Relaxed structures from a DFT study of a vacancy of Mg in MgO (Fm-3m)

They can include metastable forms and reference structures, such as a clean host or a free molecule. Learned potentials proposed many of the starting structures, and made any amorphous part.

A periodic cell (Mg79O80, charge -2), relaxed in DD-r2SCAN (33.3% exact exchange):
159
Lattice="4.1658 8.3316 -8.3316 8.3316 8.3316 4.1658 8.3316 -8.3316 4.1658" pbc="T T T"
Mg 4.165 6.314 -6.314
Mg 6.181 8.332 -6.314
O 6.249 6.247 -6.247
O 8.349 8.332 -6.234
Mg 10.48 2.018 -4.166
O 8.312 2.096 -4.167
O 2.082 4.166 -4.165
Mg 4.161 4.174 -4.171
O 6.247 4.169 -4.165
Mg 8.337 4.158 -4.169
O 10.401 4.185 -4.166
O 8.327 6.249 -4.166
Mg 10.408 6.248 -4.168
Mg 6.237 6.257 -4.176
Mg 8.318 8.332 -4.176
O 10.416 8.332 -4.163
O 8.327 10.415 -4.166
Mg 10.408 10.415 -4.168
O 10.401 12.478 -4.166
O 4.164 6.236 -4.146
O 6.259 8.332 -4.147
Mg 6.248 0 -2.082
O 8.313 0 -2.072
Mg 10.48 0 -2.149
Mg 12.496 2.018 -2.148
O 2.083 2.084 -2.083
Mg 4.155 2.075 -2.071
O 6.248 2.086 -2.082
Mg 8.342 2.075 -2.094
O 10.413 2.084 -2.082
O 14.58 2.084 -2.082
O 4.165 4.163 -2.081
Mg 6.248 4.166 -2.082
O 8.331 4.163 -2.084
Mg 10.423 4.157 -2.091
O 12.496 4.185 -2.069
Mg 14.571 4.157 -2.091
O 6.248 6.246 -2.082
Mg 8.33 6.243 -2.085
Mg 12.494 6.248 -2.076
O 10.414 6.251 -2.085
O 14.577 6.251 -2.082
Mg 16.672 6.256 -2.072
Mg 6.248 8.332 -2.082
O 8.334 8.332 -2.09
Mg 10.414 8.332 -2.082
O 12.499 8.332 -2.084
Mg 14.58 8.332 -2.083
Mg 8.33 10.42 -2.085
O 10.414 10.412 -2.085
Mg 12.494 10.415 -2.076
O 14.577 10.412 -2.082
Mg 16.672 10.407 -2.072
Mg 10.423 12.507 -2.091
O 12.496 12.478 -2.069
Mg 14.571 12.507 -2.091
O 12.496 0 -1.944
Mg 6.251 -2.088 0
O 8.332 -2.083 -0.003
Mg 10.424 -2.075 -0.009
O 2.221 0 0.001
Mg 4.181 0 0.002
O 6.256 0 0.004
Mg 8.341 0 -0.013
O 10.4 0 0.019
Mg 12.495 0 0.017
Mg 2.017 2.018 0.001
O 4.184 2.096 0.002
Mg 6.251 2.089 0
O 8.332 2.083 -0.003
Mg 10.424 2.076 -0.009
O 12.495 2.096 0.019
Mg 14.568 2.075 -0.01
Mg 4.159 4.158 0.004
O 6.249 4.169 0.001
Mg 8.335 4.174 0.006
O 10.414 4.166 0.001
Mg 12.493 4.158 -0.005
O 14.578 4.163 0
Mg 16.668 4.174 -0.003
O 8.332 6.236 -0.018
O 12.496 6.249 0.004
Mg 14.577 6.243 0.001
O 16.644 6.236 -0.001
Mg 6.259 6.257 0.011
Mg 10.404 6.256 0.01
Mg 18.811 6.314 0
Mg 8.332 8.332 -0.016
O 10.428 8.332 -0.018
Mg 12.486 8.332 0.014
O 14.572 8.332 -0.002
Mg 16.646 8.332 -0.001
O 18.607 8.332 0
Mg 10.404 10.407 0.01
O 12.496 10.415 0.004
Mg 14.577 10.42 0.001
O 8.332 8.332 1.945
O 4.165 -4.166 2.083
Mg 6.257 -4.175 2.092
Mg 10.405 -4.175 2.092
O 8.332 -4.147 2.07
Mg 4.155 -2.075 2.073
O 6.251 -2.08 2.083
Mg 8.333 -2.084 2.077
O 10.414 -2.08 2.087
Mg 12.498 -2.088 2.086
Mg 6.248 0 2.084
O 8.329 0 2.085
Mg 10.414 0 2.083
O 12.494 0 2.091
Mg 4.155 2.076 2.073
O 6.251 2.081 2.083
Mg 8.333 2.084 2.077
O 10.414 2.081 2.087
Mg 12.498 2.089 2.086
O 14.58 2.086 2.083
O 8.332 4.147 2.07
O 4.165 4.166 2.083
Mg 6.257 4.175 2.092
Mg 10.405 4.175 2.092
O 12.497 4.169 2.085
Mg 14.58 4.166 2.083
O 16.663 4.169 2.082
O 6.247 6.247 2.083
O 10.415 6.247 2.083
O 14.58 6.246 2.083
O 18.745 6.247 2.084
Mg 8.331 6.314 2.149
Mg 12.486 6.257 2.095
Mg 16.673 6.257 2.072
O 12.515 8.332 2.073
Mg 10.348 8.332 2.15
O 14.569 0 4.148
O 16.664 2.096 4.147
O 8.331 -6.109 4.166
Mg 8.331 -4.149 4.166
O 10.427 -4.147 4.167
O 8.331 -2.072 4.166
Mg 10.42 -2.084 4.169
O 12.5 -2.083 4.167
Mg 8.331 0 4.166
O 10.412 0 4.164
Mg 12.51 0 4.177
O 8.331 2.073 4.166
Mg 10.42 2.084 4.169
O 12.5 2.083 4.167
Mg 14.591 2.075 4.177
Mg 8.331 4.149 4.166
O 10.427 4.147 4.167
Mg 12.491 4.174 4.17
O 14.581 4.163 4.166
Mg 16.666 4.158 4.172
O 8.331 6.109 4.166
O 12.516 6.236 4.168
Mg 10.348 6.314 4.167
O 12.479 0 6.235
O 14.579 2.084 6.248
Mg 14.647 0 6.315
Mg 16.663 2.018 6.315

A periodic cell (Mg79O80, charge -2), relaxed in r2SCAN:
159
Lattice="4.2038 8.4076 -8.4076 8.4076 8.4076 4.2038 8.4076 -8.4076 4.2038" pbc="T T T"
Mg 4.202 6.372 -6.371
Mg 6.236 8.408 -6.372
O 8.406 4.204 -6.305
O 6.305 6.305 -6.304
O 8.425 8.408 -6.29
Mg 10.575 2.036 -4.203
O 8.387 2.115 -4.204
O 12.61 2.242 -4.203
Mg 4.199 4.212 -4.209
O 6.303 4.207 -4.203
Mg 8.412 4.196 -4.207
O 10.495 4.223 -4.203
Mg 12.61 4.22 -4.203
O 4.201 6.292 -4.184
Mg 6.293 6.314 -4.214
O 8.402 6.306 -4.204
Mg 10.502 6.305 -4.205
O 12.61 6.316 -4.203
O 6.315 8.408 -4.184
Mg 8.393 8.408 -4.213
O 10.51 8.408 -4.2
Mg 12.61 8.408 -4.203
O 8.402 10.51 -4.204
Mg 10.502 10.511 -4.205
O 12.61 10.499 -4.203
O 10.495 12.592 -4.203
Mg 12.61 12.595 -4.203
O 12.61 14.573 -4.203
Mg 10.575 0 -2.169
Mg 12.61 2.036 -2.168
Mg 6.304 0 -2.101
O 8.388 0 -2.09
O 2.101 2.103 -2.101
Mg 4.192 2.094 -2.089
O 6.304 2.105 -2.101
Mg 8.417 2.094 -2.112
O 10.508 2.103 -2.101
O 14.712 2.103 -2.101
O 4.202 4.201 -2.099
Mg 6.304 4.204 -2.101
O 8.407 4.201 -2.102
Mg 10.517 4.195 -2.11
O 12.609 4.223 -2.088
Mg 14.703 4.195 -2.11
O 16.814 4.204 -2.101
O 6.304 6.302 -2.101
Mg 8.405 6.3 -2.104
O 10.508 6.308 -2.104
Mg 12.608 6.305 -2.095
O 14.709 6.308 -2.101
Mg 16.824 6.313 -2.091
O 8.409 8.408 -2.108
Mg 10.508 8.408 -2.1
O 12.613 8.408 -2.103
Mg 14.713 8.408 -2.101
Mg 8.405 10.515 -2.104
O 10.508 10.507 -2.104
Mg 12.608 10.511 -2.095
O 14.709 10.507 -2.101
Mg 16.824 10.502 -2.091
Mg 10.517 12.621 -2.11
O 12.61 12.592 -2.087
Mg 14.703 12.621 -2.11
O 12.609 0 -1.961
O 10.508 -4.204 0.001
Mg 6.307 -2.108 0
O 8.408 -2.102 -0.003
Mg 10.519 -2.094 -0.009
O 2.24 0 0.002
Mg 4.218 0 0.002
O 6.312 0 0.004
Mg 8.417 0 -0.013
O 10.494 0 0.019
Mg 12.609 0 0.017
Mg 2.034 2.036 0.001
O 4.222 2.115 0.002
Mg 6.307 2.108 0
O 8.408 2.102 -0.003
Mg 10.519 2.094 -0.009
O 12.609 2.115 0.02
Mg 14.701 2.094 -0.01
Mg 4.196 4.196 0.005
O 6.306 4.207 0.001
Mg 8.41 4.212 0.007
O 10.508 4.204 0.001
Mg 12.606 4.196 -0.005
O 14.711 4.201 0.001
Mg 16.82 4.212 -0.003
Mg 6.316 6.314 0.012
O 8.408 6.292 -0.018
Mg 10.498 6.313 0.011
O 12.609 6.306 0.005
Mg 14.709 6.3 0.002
O 16.795 6.292 0
Mg 18.983 6.372 0.001
Mg 8.408 8.408 -0.015
O 10.523 8.408 -0.017
Mg 12.599 8.408 0.015
O 14.705 8.408 -0.002
Mg 16.798 8.408 0
O 18.776 8.408 0
Mg 10.498 10.502 0.011
O 12.609 10.51 0.005
Mg 14.709 10.515 0.002
O 8.407 8.408 1.963
Mg 6.313 -4.213 2.112
O 8.407 -4.184 2.089
Mg 10.499 -4.213 2.112
Mg 4.193 -2.094 2.093
O 6.308 -2.099 2.103
Mg 8.409 -2.103 2.096
O 10.508 -2.099 2.106
Mg 12.611 -2.108 2.106
Mg 6.304 0 2.103
O 8.404 0 2.105
Mg 10.508 0 2.102
O 12.607 0 2.11
Mg 14.712 0 2.103
Mg 4.193 2.094 2.093
O 6.308 2.1 2.103
Mg 8.409 2.103 2.096
O 10.508 2.1 2.106
Mg 12.611 2.108 2.106
O 14.712 2.105 2.103
Mg 6.313 4.213 2.112
O 8.407 4.185 2.089
Mg 10.499 4.213 2.112
O 12.61 4.207 2.104
Mg 14.712 4.204 2.103
O 16.814 4.207 2.101
O 6.304 6.305 2.103
O 10.509 6.305 2.103
Mg 12.599 6.314 2.114
O 14.712 6.302 2.103
Mg 16.825 6.314 2.091
O 18.915 6.305 2.103
O 12.629 8.408 2.092
Mg 8.407 6.372 2.17
Mg 10.441 8.408 2.171
O 10.522 -4.184 4.205
Mg 10.515 -2.103 4.207
O 12.614 -2.102 4.206
O 10.506 0 4.202
Mg 12.624 0 4.215
O 14.701 0 4.186
Mg 10.515 2.103 4.207
O 12.614 2.102 4.206
Mg 14.723 2.094 4.216
O 16.815 2.115 4.186
O 10.522 4.185 4.205
Mg 12.604 4.212 4.209
O 14.714 4.201 4.205
Mg 16.818 4.196 4.211
O 12.629 6.292 4.206
Mg 10.441 6.372 4.205
O 12.592 0 6.292
O 14.712 2.103 6.306
Mg 14.78 0 6.374
Mg 16.814 2.036 6.373

A periodic cell (Mg79O80, net moment 2 μB), relaxed in HSEsol:
159
Lattice="4.1752 8.3503 -8.3503 8.3503 8.3503 4.1752 8.3503 -8.3503 4.1752" pbc="T T T"
Mg 4.174 6.225 -6.324
O 6.254 6.268 -6.268
Mg 6.295 8.35 -6.327
Mg 10.489 2.038 -4.174
O 8.336 2.1 -4.173
O 2.087 4.175 -4.175
Mg 4.172 4.172 -4.178
O 6.256 4.184 -4.176
Mg 8.354 4.17 -4.179
O 10.427 4.194 -4.173
O 4.174 6.29 -4.194
Mg 6.258 6.264 -4.193
O 8.342 6.268 -4.181
Mg 10.433 6.266 -4.18
O 6.232 8.35 -4.198
Mg 8.349 8.35 -4.194
O 10.439 8.35 -4.177
O 8.342 10.433 -4.181
Mg 10.433 10.435 -4.18
O 10.427 12.507 -4.173
O 12.525 14.491 -4.174
Mg 6.262 0 -2.087
O 8.333 0 -2.079
Mg 10.402 0 -2.149
O 12.522 0 -2.085
O 2.081 2.084 -2.084
Mg 4.175 2.091 -2.076
O 6.262 2.095 -2.087
Mg 8.35 2.091 -2.098
O 10.443 2.084 -2.09
Mg 12.524 2.125 -2.149
O 14.604 2.082 -2.093
O 4.175 4.184 -2.093
Mg 6.262 4.179 -2.087
O 8.349 4.184 -2.081
Mg 10.436 4.178 -2.096
O 12.522 4.196 -2.075
Mg 14.613 4.177 -2.096
O 6.262 6.273 -2.087
Mg 8.348 6.253 -2.104
O 10.429 6.273 -2.082
Mg 12.522 6.268 -2.08
O 14.608 6.266 -2.084
Mg 16.7 6.26 -2.074
Mg 6.262 8.35 -2.087
O 8.343 8.35 -2.117
Mg 10.444 8.35 -2.1
O 12.517 8.35 -2.078
Mg 14.607 8.35 -2.084
O 16.683 8.35 -2.094
Mg 8.348 10.448 -2.104
O 10.429 10.428 -2.082
Mg 12.522 10.433 -2.08
O 14.608 10.435 -2.084
Mg 16.7 10.441 -2.074
Mg 10.436 12.522 -2.096
O 12.522 12.504 -2.075
Mg 14.613 12.524 -2.096
Mg 8.351 8.351 -0.114
Mg 6.266 -2.093 -0.002
O 8.357 -2.084 -0.007
Mg 10.441 -2.086 -0.014
O 2.204 0 0
Mg 4.206 0 0
O 6.27 0 0
Mg 8.35 0 -0.01
O 10.467 0 -0.022
Mg 2.035 2.038 0
O 4.189 2.1 -0.001
Mg 6.266 2.093 -0.002
O 8.357 2.084 -0.007
Mg 10.441 2.086 -0.014
O 12.525 2.06 -0.019
Mg 14.608 2.087 -0.018
Mg 4.17 4.17 0.005
O 6.268 4.184 0.002
Mg 8.352 4.173 0.004
O 10.437 4.175 0.001
Mg 12.523 4.178 -0.003
O 14.606 4.167 -0.001
Mg 16.704 4.18 -0.004
Mg 6.266 6.264 0.019
O 8.35 6.29 0.02
Mg 10.434 6.264 0.015
O 12.518 6.267 0.008
Mg 14.608 6.257 0.003
O 16.686 6.25 0.002
Mg 18.839 6.312 0.001
O 10.408 8.35 0.023
Mg 12.525 8.35 0.011
O 14.604 8.35 0.001
Mg 16.669 8.35 0.001
O 18.671 8.35 0.001
Mg 10.434 10.437 0.015
O 12.518 10.434 0.008
Mg 14.608 10.443 0.003
Mg 12.523 0 0.115
O 4.175 -4.175 2.088
Mg 6.261 -4.173 2.097
O 8.352 -4.154 2.076
Mg 10.439 -4.172 2.097
Mg 4.175 -2.09 2.075
O 6.266 -2.085 2.085
Mg 8.352 -2.083 2.081
O 10.446 -2.077 2.083
Mg 12.527 -2.097 2.105
O 4.191 0 2.095
Mg 6.267 0 2.085
O 8.358 0 2.079
Mg 10.43 0 2.101
O 12.532 0 2.118
Mg 4.175 2.091 2.075
O 6.266 2.085 2.085
Mg 8.353 2.083 2.081
O 10.446 2.078 2.083
Mg 12.527 2.097 2.105
O 14.612 2.077 2.088
O 4.175 4.175 2.088
Mg 6.261 4.174 2.097
O 8.352 4.154 2.076
Mg 10.439 4.172 2.097
O 12.526 4.166 2.082
Mg 14.612 4.172 2.088
O 16.699 4.166 2.094
O 6.27 6.268 2.094
O 10.431 6.266 2.091
Mg 12.525 6.26 2.099
O 14.612 6.256 2.088
Mg 16.7 6.26 2.077
O 18.794 6.266 2.085
O 8.352 8.35 2.086
O 12.541 8.35 2.08
Mg 8.351 6.225 2.15
Mg 10.473 8.35 2.15
O 8.35 -6.141 4.175
O 10.448 -4.156 4.174
Mg 8.35 -4.14 4.176
O 8.35 -2.074 4.176
Mg 10.442 -2.085 4.182
O 12.533 -2.082 4.182
Mg 8.35 0 4.176
O 10.435 0 4.178
Mg 12.526 0 4.195
O 14.643 0 4.199
O 8.35 2.074 4.176
Mg 10.442 2.085 4.182
O 12.533 2.082 4.182
Mg 14.617 2.087 4.194
O 16.7 2.06 4.195
Mg 8.35 4.14 4.176
O 10.448 4.157 4.174
Mg 12.52 4.18 4.18
O 14.619 4.167 4.177
Mg 16.702 4.178 4.179
Mg 10.386 6.312 4.175
O 12.539 6.25 4.174
Mg 14.58 0 6.328
O 14.62 2.082 6.269
Mg 16.701 2.125 6.325

A periodic cell (Mg79O80, charge -1, net moment 1 μB), relaxed in HSEsol:
159
Lattice="4.1752 8.3503 -8.3503 8.3503 8.3503 4.1752 8.3503 -8.3503 4.1752" pbc="T T T"
O 8.353 4.174 -6.257
Mg 4.174 6.325 -6.33
O 6.262 6.266 -6.261
Mg 6.203 8.349 -6.32
O 8.367 8.35 -6.249
Mg 10.402 2.026 -4.175
O 8.327 2.102 -4.176
Mg 4.172 4.184 -4.184
O 6.259 4.179 -4.174
Mg 8.342 4.171 -4.178
O 10.463 4.155 -4.175
O 4.171 6.253 -4.159
Mg 6.25 6.27 -4.185
O 8.354 6.254 -4.176
Mg 10.425 6.274 -4.177
O 6.272 8.35 -4.159
Mg 8.339 8.35 -4.184
O 10.439 8.35 -4.173
O 8.346 10.438 -4.176
Mg 10.434 10.441 -4.176
O 10.424 12.51 -4.177
O 8.334 -0.001 -2.077
Mg 10.495 -0.001 -2.146
Mg 12.524 2.026 -2.052
O 2.082 2.088 -2.083
Mg 4.175 2.078 -2.087
O 6.262 2.09 -2.087
Mg 8.35 2.078 -2.087
O 10.442 2.088 -2.091
O 14.608 2.088 -2.092
O 4.17 4.17 -2.082
Mg 6.262 4.176 -2.087
O 8.354 4.17 -2.093
Mg 10.438 4.162 -2.087
O 12.524 4.155 -2.113
Mg 14.612 4.162 -2.088
O 6.262 6.258 -2.087
Mg 8.348 6.256 -2.089
O 10.443 6.255 -2.096
Mg 12.522 6.274 -2.075
O 14.603 6.255 -2.093
Mg 16.71 6.269 -2.077
Mg 6.262 8.348 -2.087
O 8.354 8.348 -2.096
Mg 10.438 8.352 -2.088
O 12.527 8.35 -2.089
Mg 14.611 8.352 -2.088
Mg 8.351 10.443 -2.094
O 10.437 10.436 -2.09
Mg 12.524 10.441 -2.083
O 14.609 10.436 -2.087
Mg 16.698 10.43 -2.088
Mg 10.447 12.536 -2.099
O 12.523 12.51 -2.073
Mg 14.6 12.536 -2.097
O 12.524 0.015 -1.958
O 10.432 -4.177 0.004
Mg 6.264 -2.094 -0.001
O 8.351 -2.097 0.005
Mg 10.447 -2.081 -0.01
O 2.216 0.015 0.001
Mg 4.199 -0.008 0.002
O 6.271 -0.003 0.005
Mg 8.359 -0.001 -0.011
O 10.425 -0.001 0.018
Mg 12.523 -0.008 0.025
Mg 2.122 2.026 0.001
O 4.197 2.102 0.002
Mg 6.269 2.093 0.002
O 8.351 2.088 -0.003
Mg 10.436 2.08 0.003
O 12.524 2.102 0.023
Mg 14.612 2.078 0.001
Mg 4.182 4.171 0.004
O 6.265 4.179 0
Mg 8.353 4.184 0.01
O 10.442 4.174 -0.003
Mg 12.521 4.171 0.008
O 14.607 4.17 -0.004
Mg 16.709 4.184 -0.003
Mg 6.274 6.27 0.011
O 8.353 6.253 -0.015
Mg 10.427 6.269 0.011
O 12.523 6.254 -0.004
Mg 14.61 6.256 0.002
O 16.684 6.253 -0.003
Mg 18.855 6.325 0
Mg 8.351 8.342 -0.024
O 10.45 8.35 -0.017
Mg 12.516 8.35 0.012
O 14.603 8.348 -0.004
Mg 16.675 8.342 -0.001
O 18.658 8.365 0
Mg 10.438 10.43 -0.002
O 12.523 10.438 0.004
Mg 14.606 10.443 -0.001
O 8.35 8.366 1.959
Mg 6.262 -4.188 2.089
O 8.35 -4.195 2.114
Mg 10.437 -4.188 2.088
Mg 4.164 -2.081 2.078
O 6.271 -2.095 2.094
Mg 8.352 -2.076 2.076
O 10.431 -2.095 2.097
Mg 12.526 -2.094 2.091
Mg 6.263 0.001 2.089
O 8.348 0 2.09
Mg 10.436 0.001 2.09
O 12.521 -0.003 2.097
Mg 4.177 2.08 2.089
O 6.265 2.086 2.088
Mg 8.351 2.091 2.084
O 10.437 2.086 2.091
Mg 12.523 2.093 2.095
O 14.612 2.09 2.088
O 4.171 4.174 2.083
Mg 6.274 4.186 2.098
O 8.352 4.16 2.074
Mg 10.427 4.186 2.1
O 12.525 4.179 2.091
Mg 14.612 4.176 2.088
O 16.699 4.179 2.085
O 6.262 6.266 2.087
O 10.438 6.266 2.088
Mg 12.514 6.27 2.1
O 14.612 6.258 2.088
Mg 16.71 6.27 2.076
O 18.787 6.266 2.088
Mg 10.379 8.349 2.147
O 12.54 8.35 2.078
Mg 14.612 8.348 2.088
Mg 8.351 6.325 2.155
O 8.35 -6.252 4.176
O 10.411 -4.195 4.176
Mg 8.35 -4.066 4.176
O 8.35 -2.066 4.176
Mg 10.449 -2.076 4.178
O 12.52 -2.097 4.177
Mg 8.35 0.01 4.176
O 10.436 0 4.174
Mg 12.536 -0.001 4.185
O 14.603 0 4.16
O 8.35 2.08 4.176
Mg 10.441 2.091 4.177
O 12.528 2.088 4.177
Mg 14.613 2.078 4.176
O 16.701 2.102 4.153
Mg 8.35 4.161 4.176
O 10.451 4.16 4.178
Mg 12.516 4.184 4.179
O 14.618 4.17 4.18
Mg 16.704 4.171 4.168
O 8.35 6.131 4.176
Mg 10.37 6.325 4.177
O 12.541 6.253 4.179
Mg 16.7 2.026 6.228
O 12.508 -0.001 6.251
Mg 14.671 -0.001 6.321
O 14.617 2.088 6.268

A periodic cell (Mg79O80, charge -2), relaxed in HSEsol:
159
Lattice="4.1752 8.3503 -8.3503 8.3503 8.3503 4.1752 8.3503 -8.3503 4.1752" pbc="T T T"
O 8.349 4.175 -6.262
Mg 4.174 6.328 -6.327
O 6.262 6.261 -6.261
Mg 6.195 8.35 -6.328
O 8.367 8.35 -6.247
Mg 10.502 2.023 -4.175
O 8.33 2.101 -4.176
O 12.524 2.227 -4.174
Mg 4.17 4.183 -4.18
O 6.26 4.178 -4.174
Mg 8.355 4.168 -4.178
O 10.423 4.194 -4.175
Mg 12.524 4.192 -4.174
O 4.173 6.25 -4.155
Mg 6.25 6.271 -4.185
O 8.345 6.263 -4.175
Mg 10.43 6.262 -4.176
O 12.524 6.273 -4.174
O 6.272 8.35 -4.156
Mg 8.336 8.35 -4.185
O 10.439 8.35 -4.172
Mg 12.524 8.35 -4.174
O 8.345 10.438 -4.175
Mg 10.43 10.439 -4.176
O 12.524 10.428 -4.174
O 10.423 12.507 -4.175
Mg 12.524 12.509 -4.174
O 12.524 14.474 -4.174
Mg 10.502 0 -2.153
Mg 12.524 2.023 -2.152
Mg 6.261 0 -2.087
O 8.331 0 -2.076
O 2.087 2.089 -2.087
Mg 4.163 2.079 -2.075
O 6.261 2.091 -2.087
Mg 8.36 2.079 -2.098
O 10.436 2.089 -2.086
O 14.613 2.089 -2.086
O 4.174 4.172 -2.085
Mg 6.261 4.175 -2.087
O 8.349 4.172 -2.088
Mg 10.446 4.166 -2.095
O 12.524 4.194 -2.073
Mg 14.603 4.166 -2.096
O 16.699 4.175 -2.087
O 6.261 6.26 -2.087
Mg 8.348 6.257 -2.089
O 10.437 6.265 -2.09
Mg 12.522 6.262 -2.08
O 14.609 6.265 -2.087
Mg 16.709 6.27 -2.076
O 8.352 8.35 -2.094
Mg 10.437 8.35 -2.086
O 12.527 8.35 -2.088
Mg 14.612 8.35 -2.087
Mg 8.348 10.444 -2.089
O 10.437 10.436 -2.09
Mg 12.522 10.439 -2.08
O 14.609 10.436 -2.087
Mg 16.709 10.431 -2.076
Mg 10.446 12.535 -2.095
O 12.524 12.507 -2.073
Mg 14.603 12.535 -2.096
O 12.524 0 -1.948
O 10.437 -4.175 0.001
Mg 6.264 -2.093 0
O 8.35 -2.088 -0.003
Mg 10.447 -2.08 -0.009
O 2.225 0 0.002
Mg 4.19 0 0.002
O 6.269 0 0.004
Mg 8.359 0 -0.012
O 10.422 0 0.019
Mg 12.523 0 0.017
Mg 2.021 2.023 0.001
O 4.193 2.101 0.002
Mg 6.264 2.093 0
O 8.35 2.088 -0.003
Mg 10.447 2.08 -0.009
O 12.523 2.101 0.02
Mg 14.601 2.079 -0.01
Mg 4.168 4.168 0.005
O 6.263 4.178 0.001
Mg 8.353 4.183 0.007
O 10.437 4.175 0.001
Mg 12.521 4.168 -0.005
O 14.611 4.172 0.001
Mg 16.705 4.183 -0.003
O 8.35 6.25 -0.018
O 16.681 6.25 0
Mg 6.273 6.271 0.012
Mg 10.426 6.27 0.011
O 12.523 6.263 0.005
Mg 14.609 6.257 0.002
Mg 18.853 6.328 0.001
Mg 8.35 8.35 -0.015
O 10.451 8.35 -0.017
Mg 12.514 8.35 0.014
O 14.604 8.35 -0.002
Mg 16.683 8.35 0
O 18.648 8.35 0
Mg 10.426 10.431 0.011
O 12.523 10.438 0.005
Mg 14.609 10.444 0.002
O 8.35 8.35 1.95
Mg 6.27 -4.184 2.098
O 8.35 -4.156 2.075
Mg 10.428 -4.184 2.097
Mg 4.164 -2.08 2.078
O 6.265 -2.085 2.089
Mg 8.351 -2.088 2.082
O 10.437 -2.085 2.092
Mg 12.525 -2.093 2.091
Mg 6.261 0 2.089
O 8.346 0 2.09
Mg 10.436 0 2.088
O 12.521 0 2.096
Mg 14.612 0 2.089
Mg 4.164 2.08 2.078
O 6.265 2.085 2.089
Mg 8.351 2.089 2.082
O 10.437 2.085 2.092
Mg 12.525 2.093 2.091
O 14.612 2.091 2.089
Mg 6.27 4.185 2.098
O 8.35 4.157 2.075
Mg 10.428 4.185 2.097
O 12.524 4.178 2.09
Mg 14.612 4.175 2.089
O 16.7 4.178 2.087
O 6.261 6.261 2.088
O 10.438 6.261 2.088
Mg 12.514 6.271 2.1
O 14.612 6.26 2.089
Mg 16.71 6.271 2.077
O 18.786 6.261 2.089
O 12.542 8.35 2.078
Mg 8.349 6.328 2.154
Mg 10.371 8.35 2.155
O 10.45 -4.156 4.177
Mg 10.443 -2.088 4.178
O 12.528 -2.088 4.177
O 10.435 0 4.174
Mg 12.537 0 4.187
O 14.601 0 4.158
Mg 10.443 2.089 4.178
O 12.528 2.088 4.177
Mg 14.623 2.079 4.187
O 16.701 2.101 4.157
O 10.45 4.157 4.177
Mg 12.518 4.183 4.18
O 14.613 4.172 4.176
Mg 16.703 4.168 4.182
O 12.543 6.25 4.177
Mg 10.371 6.328 4.176
O 12.506 0 6.249
Mg 14.678 0 6.33
Mg 16.7 2.023 6.329
O 14.611 2.089 6.263
